Relaxed structures: amorphous Sr51Si49 oxynitride with 17% N

A learned potential made each cell by melting and quenching, and set its density. DFT then relaxed only the atoms.

A cell of the glass (N8O39Si17Sr17), relaxed in r2SCAN:
81
Lattice="10.7071 0 0 0 10.7071 0 0 0 10.7071" pbc="T T T"
O 3.083 0.444 0.028
O 4.557 3.533 0.034
Si 6.008 4.333 0.039
N 8.564 7.966 0.099
O 5.112 9.382 0.18
Si 2.96 3.957 0.346
O 8.771 2.139 0.582
O 2.961 5.561 0.551
O 6.255 1.118 0.757
O 9.966 10.211 1.195
Si 8.896 9.04 1.321
Si 5.838 10.33 1.354
O 6.551 4.406 1.543
O 7.286 9.644 1.712
Sr 9.497 4.304 1.811
O 2.847 3.311 1.917
O 0.537 2.08 2.048
Sr 6.819 6.812 2.2
Sr 1.81 10.578 2.589
O 4.859 10.57 2.578
Sr 5.188 2.57 2.797
Sr 2.274 6.258 2.791
O 9.12 8.327 2.835
Sr 8.954 1.031 2.934
Si 1.571 2.927 2.984
O 1.086 8.268 3.132
O 0.938 4.366 3.41
O 8.143 5.662 3.669
O 8.978 3.189 3.927
Si 10.409 8.656 3.869
O 10.446 10.261 4.192
N 2.028 1.935 4.275
O 6.989 1.307 4.397
O 5.885 7.786 4.443
Si 8.048 4.335 4.624
O 3.658 6.327 4.778
Sr 5.684 10.192 4.862
N 6.447 3.881 4.974
O 10.159 7.923 5.309
N 4.577 1.852 5.379
Si 6.263 2.273 5.548
Si 4.705 7.334 5.477
Si 2.932 1.719 5.718
Sr 10.655 2.956 5.711
Sr 7.897 7.074 5.795
O 3.906 8.745 5.9
O 8.89 4.81 5.993
Sr 4.284 4.477 6.171
O 2.498 0.109 6.332
Sr 10.438 10.114 6.667
O 5.361 6.77 6.861
N 2.484 2.713 7.037
Sr 0.451 6.352 6.966
O 7.805 10.043 7.044
Si 3.159 9.537 7.123
N 6.668 1.983 7.173
O 9.376 1.48 7.406
Si 7.857 0.897 7.597
O 1.923 8.491 7.658
O 0.252 4.091 7.844
O 2.569 5.256 7.861
Si 1.827 3.799 8.203
Sr 8.526 4.19 8.298
O 8.769 6.958 8.254
N 4.159 9.848 8.446
Sr 4.326 1.835 8.767
Sr 6.938 8.706 8.926
O 0.459 10.062 9.065
Sr 3.875 6.62 9.219
Si 1.22 8.7 9.21
O 7.631 0.656 9.301
O 0.323 7.373 9.437
N 2.086 3.264 9.806
Si 9.402 6.905 9.789
O 6.829 3.141 9.881
O 5.981 5.713 9.948
Si 3.677 9.842 10.073
O 2.529 8.614 10.236
O 9.428 5.396 10.327
Sr 0.321 1.363 10.361
Si 7.454 1.749 10.504

A cell of the glass (N8O37Si16Sr17), relaxed in r2SCAN:
78
Lattice="10.5884 0 0 0 10.5884 0 0 0 10.5884" pbc="T T T"
Si 7.966 6.125 0.186
O 0.112 2.707 0.535
O 6.402 5.847 0.471
Si 2.43 7.017 0.496
O 3.319 8.322 0.816
Si 5.939 1.336 0.91
Sr 5.919 8.605 0.907
Si 1.617 2.556 1.097
O 7.412 0.624 1.412
O 8.892 5.8 1.459
O 4.847 0.277 1.588
O 5.808 2.815 1.611
Sr 9.883 8.155 1.645
O 1.784 6.571 2.021
O 1.98 1.309 2.066
O 1.63 3.927 2.055
Sr 9.768 4.01 2.678
Si 2.305 5.183 2.831
O 3.85 4.981 2.941
Sr 6.191 5.184 2.911
Si 7.969 0.61 3.021
O 9.098 9.97 3.056
O 8.867 1.946 3.254
Sr 4.22 2.156 3.365
O 5.765 7.664 3.406
Sr 3.559 9.003 3.472
Sr 0.513 1.008 4.117
O 1.378 5.189 4.244
N 6.813 0.479 4.258
O 8.232 4.663 4.426
O 2.503 2.853 4.925
O 9.136 7.178 4.855
O 4.207 0.199 4.962
Si 5.633 7.58 5.06
O 4.01 7.454 5.343
Si 8.244 5.943 5.392
Sr 8.638 9.499 5.411
Si 1.523 3.994 5.46
Si 5.751 10.509 5.55
Sr 7.533 2.478 5.57
O 0.101 3.15 5.562
O 5.293 3.728 5.636
O 1.164 9.543 5.634
N 6.549 6.214 5.743
Sr 0.7 7.023 6.046
N 6.21 8.89 5.958
O 9.408 1.052 6.111
Si 5.781 4.896 6.638
Sr 3.721 2.027 6.841
O 1.725 4.787 6.842
Si 10.34 2.108 6.914
O 9.042 5.66 6.875
N 5.834 0.822 7.015
Si 0.96 10.05 7.185
N 1.071 1.153 7.468
O 7.066 4.159 7.494
O 4.818 5.409 7.812
Sr 4.148 7.823 7.755
N 10.366 8.875 7.86
Si 8.59 4.482 7.989
N 9.597 3.146 8.06
Sr 7.823 8.175 8.204
O 2.114 9.37 8.405
Si 6.176 0.283 8.615
O 7.748 10.432 8.714
O 5.387 9.422 9.096
Sr 1.131 4.328 9.259
Si 0.714 8.834 9.29
O 8.535 5.333 9.409
N 5.73 1.455 9.819
Sr 9.287 1.09 9.979
Sr 4.91 4.115 10.106
O 1.08 7.405 10.104
O 3.035 5.767 10.323
Sr 3.187 0.161 10.391
O 2.668 2.704 10.45
O 8.124 7.742 10.542
O 0.352 9.822 10.505

A cell of the glass (N8O40Si17Sr18), relaxed in r2SCAN:
83
Lattice="10.8075 0 0 0 10.8075 0 0 0 10.8075" pbc="T T T"
O 3.71 4.022 0.412
O 2.162 0.674 0.596
Sr 0.92 4.154 0.689
O 9.72 2.876 0.752
N 6.561 10.522 0.793
N 9.792 7.212 0.976
Si 8.156 2.69 1.107
Sr 3.055 8.671 1.073
Sr 4.196 1.48 1.512
O 9.122 9.784 1.585
Si 10.194 8.523 1.949
Sr 5.322 4.918 2.006
Si 7.693 10.568 2.028
O 7.484 3.833 2.052
O 0.862 9.191 2.059
Sr 0.058 0.925 2.192
O 8.262 1.345 2.163
Sr 8.564 5.909 2.971
O 4.306 10.296 2.972
O 3.717 7.142 3.077
O 2.311 1.937 3.202
O 9.8 8.064 3.516
N 7.166 10.092 3.512
O 10.66 4.769 3.58
O 4.794 2.855 3.695
O 6.106 6.269 3.886
Si 5.581 10.029 3.928
Si 3.276 2.594 4.313
Si 4.794 7.159 4.292
Sr 2.208 10.149 4.285
Sr 7.412 2.042 4.353
N 10.484 10.55 4.634
O 10.105 2.38 4.676
Sr 1.767 6.034 4.74
O 5.211 8.679 4.822
Si 10.039 4.031 4.893
Si 10.292 8.877 4.9
O 8.444 4.418 5.072
O 5.647 0.348 5.207
O 2.868 3.888 5.154
O 0.983 8.31 5.296
O 3.281 1.343 5.537
O 4.145 6.517 5.64
Si 10.067 1.007 5.682
Sr 5.624 4.6 5.76
O 9.297 8.426 6.115
O 0.035 4.561 6.214
Si 4.685 1.031 6.314
O 8.539 0.97 6.266
Sr 7.322 9.707 6.71
O 5.303 2.377 6.881
O 0.227 1.219 6.963
Sr 9.193 6.147 7.225
Sr 1.759 3.14 7.343
O 4.545 10.605 7.407
O 6.811 5.001 7.924
Sr 4.171 7.538 7.866
Sr 0.371 9.391 7.903
O 1.794 7.55 8.333
O 6.662 7.582 8.36
N 2.974 5.097 8.691
O 2.557 0.554 8.788
Sr 9.427 1.807 8.94
O 7.438 0.004 9.003
Si 4.026 10.691 8.991
Sr 5.476 3.315 9.096
Si 6.714 6.121 9.117
O 9.669 7.952 9.078
Si 1.698 6.195 9.191
N 0.148 5.631 9.577
O 1.084 2.511 9.682
O 4.04 9.266 9.659
O 0.101 0.083 9.808
O 5.017 0.957 9.76
O 8.18 6.071 9.935
Si 1.437 0.966 9.991
Si 3.749 5.329 10.206
N 5.382 5.841 10.159
Si 9.792 6.725 10.158
Si 6.665 0.705 10.258
Sr 7.731 8.731 10.316
N 7.223 2.28 10.548
O 2.577 6.439 10.75

A cell of the glass (N8O39Si17Sr17), relaxed in r2SCAN:
81
Lattice="10.7071 0 0 0 10.7071 0 0 0 10.7071" pbc="T T T"
Sr 1.936 2.763 0.108
O 5.618 4.874 0.312
O 0.228 8.553 0.25
Si 7.304 5.149 0.59
Si 4.283 5.804 0.607
N 10.047 2.65 0.679
O 2.922 4.96 0.666
Si 10.325 0.996 0.807
O 4.251 2.228 0.791
Si 5.22 0.885 0.881
O 7.558 6.714 0.969
Sr 7.221 9.211 1.131
N 4.458 10.109 1.149
O 1.132 0.776 1.382
O 9.255 0.075 1.59
O 10.378 5.239 1.61
Si 9.582 3.781 1.896
N 7.845 4.12 1.864
O 2.672 8.24 1.979
O 6.267 1.167 2.116
O 4.544 6.103 2.25
Sr 0.594 9.397 2.513
Si 3.745 9.396 2.513
Sr 5.405 3.353 2.623
Sr 1.752 6.045 2.604
Sr 8.511 6.343 3.268
Sr 8.172 1.096 3.494
N 10.101 3.264 3.484
N 4.93 8.555 3.475
O 2.843 10.27 3.604
Si 4.851 6.865 3.704
N 7.872 9.001 3.716
Sr 1.512 1.587 4.055
O 10.354 7.858 4.202
O 3.666 2.717 4.425
N 6.309 6.723 4.534
Si 6.419 8.509 4.465
O 3.531 6.353 4.642
O 10.076 10.475 4.573
Si 9.263 9.031 4.707
Si 9.674 3.727 5.038
O 9.276 5.245 5.423
O 6.033 2.17 5.49
O 8.438 2.732 5.525
Si 4.532 2.863 5.766
O 6.048 9.323 5.802
Sr 3.768 9.813 5.88
O 0.164 3.227 6.115
O 1.893 5.161 6.155
Si 3.502 5.599 6.155
O 8.995 8.751 6.291
N 4.623 4.411 6.404
O 1.776 0.739 6.558
Si 7.292 2.219 6.584
Sr 0.064 7.143 6.6
Sr 7.004 5.514 6.752
Sr 10.166 0.163 7.026
O 4.048 1.824 7.003
Si 0.985 4.197 7.155
O 7.85 0.891 7.281
O 3.548 6.718 7.364
Si 2.542 1.598 7.667
O 6.937 3.249 7.753
O 1.944 3.141 7.968
Sr 6.876 9.449 8.021
O 0.157 5.15 8.121
O 6.08 7.061 8.262
O 0.298 8.98 8.394
O 4.23 8.973 8.385
Si 4.553 7.403 8.525
O 2.76 1.078 9.148
Sr 4.946 2.949 9.187
Sr 8.179 2.3 9.747
O 8.625 8.93 9.684
Si 10.181 9.342 9.757
O 10.279 0.339 9.916
O 8 4.763 9.894
O 4.144 6.926 10.109
O 6.118 0.933 10.178
Sr 9.841 6.313 10.165
Sr 2.657 9.503 10.217

A cell of the glass (N8O40Si17Sr18), relaxed in r2SCAN:
83
Lattice="10.8075 0 0 0 10.8075 0 0 0 10.8075" pbc="T T T"
O 2.505 10.634 0.027
Si 5.627 0.56 0.105
N 1.021 7.331 0.146
O 10.203 2.942 0.192
Si 0.947 5.671 0.424
O 6.587 1.708 0.679
Sr 5.984 4.031 0.728
Si 9.189 4.19 0.657
Si 3.62 9.614 0.771
N 8.336 9.133 0.905
N 2.903 2.383 1.13
O 10.252 5.363 1.131
Si 9.525 10.33 1.111
O 5.957 7.13 1.408
O 0.245 9.649 1.415
N 4.854 10.56 1.412
O 2.122 5.158 1.525
Si 1.072 8.222 1.589
O 2.687 8.793 1.839
O 8.249 3.985 1.942
Si 2.763 3.738 2.135
O 9.32 0.478 2.434
Sr 8.351 6.785 2.423
Sr 0.937 1.112 2.483
O 4.253 4.175 2.691
Sr 4.004 6.783 2.771
O 0.741 7.521 2.995
Sr 7.165 10.278 3.015
O 1.864 3.317 3.424
Sr 4.187 1.374 3.468
Sr 8.66 2.849 3.98
O 6.003 6.451 4.213
O 7.866 8.361 4.166
O 2.263 0.384 4.34
Sr 0.85 5.395 4.497
O 9.099 5.448 4.48
O 3.036 6.679 4.927
O 6.215 2.526 4.966
Si 6.694 7.64 5.056
O 7.872 0.603 5.238
Sr 4.91 4.545 5.172
Sr 1.498 8.973 5.166
O 10.511 3.098 5.694
O 5.786 8.785 5.706
Si 9.09 6.184 5.926
O 10.261 7.334 6.009
Si 6.98 1.622 6.132
O 7.618 6.921 6.285
Sr 1.52 1.568 6.386
Sr 8.924 9.5 6.411
Si 3.185 6.699 6.563
O 8.164 2.664 6.868
O 0.369 10.321 6.922
Si 9.616 3.503 6.983
O 2.031 5.608 7.008
O 4.608 6.059 7.077
N 9.32 5.124 7.236
O 2.858 8.176 7.161
N 6.063 1.015 7.402
O 3.696 2.534 7.374
Sr 5.007 9.395 7.836
Si 4.999 2.046 8.237
O 10.361 2.818 8.348
Sr 0.306 6.617 8.282
Sr 6.933 5.546 8.369
Sr 3.426 4.616 8.775
O 5.741 3.384 8.85
O 8.782 9.129 8.871
Sr 0.46 9.954 9.281
Sr 8.099 1.82 9.427
O 1.61 1.946 9.599
N 4.425 1.192 9.727
Si 0.441 3.16 9.72
O 6.697 7.858 9.744
N 1.066 4.701 9.836
O 6.62 10.404 9.946
O 4.999 5.913 10.118
Si 7.752 9.142 10.121
O 8.2 4.48 10.23
O 4.252 8.492 10.525
O 9.751 0.381 10.574
Si 2.914 1.45 10.551
Si 5.455 7.326 10.715

A cell of the glass (N8O39Si17Sr17), relaxed in r2SCAN:
81
Lattice="10.7071 0 0 0 10.7071 0 0 0 10.7071" pbc="T T T"
O 9.134 0.266 0.635
Sr 10.083 2.621 0.764
Si 7.602 10.52 0.92
Sr 0.676 9.56 1.087
O 6.678 1.121 1.33
O 1.194 4.36 1.323
O 9.773 7.654 1.346
Sr 3.793 4.933 1.37
O 2.234 7.111 1.68
Sr 7.335 5.169 1.784
O 4.52 9.064 2.12
O 7.532 9.415 2.137
O 5.599 3.278 2.374
O 5.345 6.486 2.463
Si 6.784 2.211 2.587
N 8.267 2.97 2.753
Si 0.678 4.589 2.81
O 10.027 5.534 2.91
Si 9.949 7.192 2.858
Si 4.738 7.818 3.149
O 2.9 2.65 3.199
O 1.291 0.55 3.26
Si 2.036 7.149 3.305
N 0.192 3.118 3.533
Sr 3.971 0.2 3.566
O 8.451 7.402 3.617
Si 7.519 8.734 3.571
O 1.797 5.433 3.718
N 0.52 7.86 3.729
O 6.563 1.156 3.911
Si 1.536 2.05 3.871
Si 9.258 2.98 4.127
N 3.419 7.559 4.201
O 6.043 8.4 4.177
O 8.186 9.765 4.658
O 9.094 1.431 4.84
Si 7.677 0.615 5.013
Sr 3.551 4.136 5.025
Sr 0.251 10.044 5.185
O 8.973 4.004 5.35
N 1.794 2.156 5.588
O 2.663 10.3 5.73
Sr 10.677 5.943 6.013
O 4.447 1.457 6.144
Si 2.817 1.064 6.351
N 7.076 0.611 6.548
Sr 3.049 8.191 6.774
O 2.431 5.179 6.929
O 0.575 8.109 6.908
Sr 6.843 8.494 6.862
Sr 7.188 3.343 6.995
Si 5.516 0.673 7.24
O 4.965 9.888 7.558
Sr 0.864 3.127 7.9
O 4.917 5.132 7.879
O 8.922 8.875 7.895
O 2.654 1.208 7.998
Si 10.563 8.912 8.142
N 0.318 10.551 8.109
Si 3.295 5.348 8.32
O 10.355 5.199 8.351
N 7.609 5.314 8.371
O 5.697 1.706 8.474
Sr 8.546 0.541 8.778
O 9.041 2.975 8.777
O 6.046 7.367 8.901
Si 6.088 5.735 8.983
O 3.096 6.824 8.958
Si 1.566 0.416 9.078
Si 8.984 4.617 9.063
O 2.843 4.211 9.394
O 0.062 8.279 9.62
O 1.123 1.702 9.98
Sr 3.96 2.123 9.986
Sr 8.377 7.67 10.02
O 2.526 10.21 10.024
Sr 4.523 8.699 10.287
O 6.994 9.81 10.322
Sr 0.919 6.17 10.367
O 5.716 5.196 10.469
O 9.105 4.923 10.663
